Relaxed point defects in Zr5Al3N (P63/mcm)

Each is one defect in a periodic cell, named by the atoms that it adds and removes. Nearby atoms may have rearranged, and its site needn't be the most stable one. Unless it was free, the lattice is the bulk crystal's, which may come from another functional.

One interstitial N atom (Al6N3Zr10), relaxed in r2SCAN with the lattice free:
19
Lattice="0.0201 -0.0348 -5.6471 -4.1204 -7.135 -0.0317 -8.2393 -0.0009 0.0316" pbc="T T T"
Zr -8.012 -4.682 -5.646
N -6.144 -3.603 -5.646
Zr -4.275 -2.524 -5.646
N -8.203 -0.036 -5.615
Al -7.442 -7.151 -4.385
Zr -5.04 -5.513 -4.392
Al -10.66 -4.253 -4.353
Zr -10.505 -7.126 -4.194
Zr -0.911 -1.587 -4.194
Al -6.562 -2.878 -3.911
Zr -8.377 -4.869 -2.823
Zr -3.93 -2.301 -2.823
N -8.213 -0.018 -2.791
Al -5.745 -4.292 -1.734
Zr -11.396 -5.583 -1.451
Zr -1.802 -0.044 -1.451
Al -9.886 -2.918 -1.261
Zr -7.267 -1.657 -1.253
Al -4.865 -0.019 -1.261
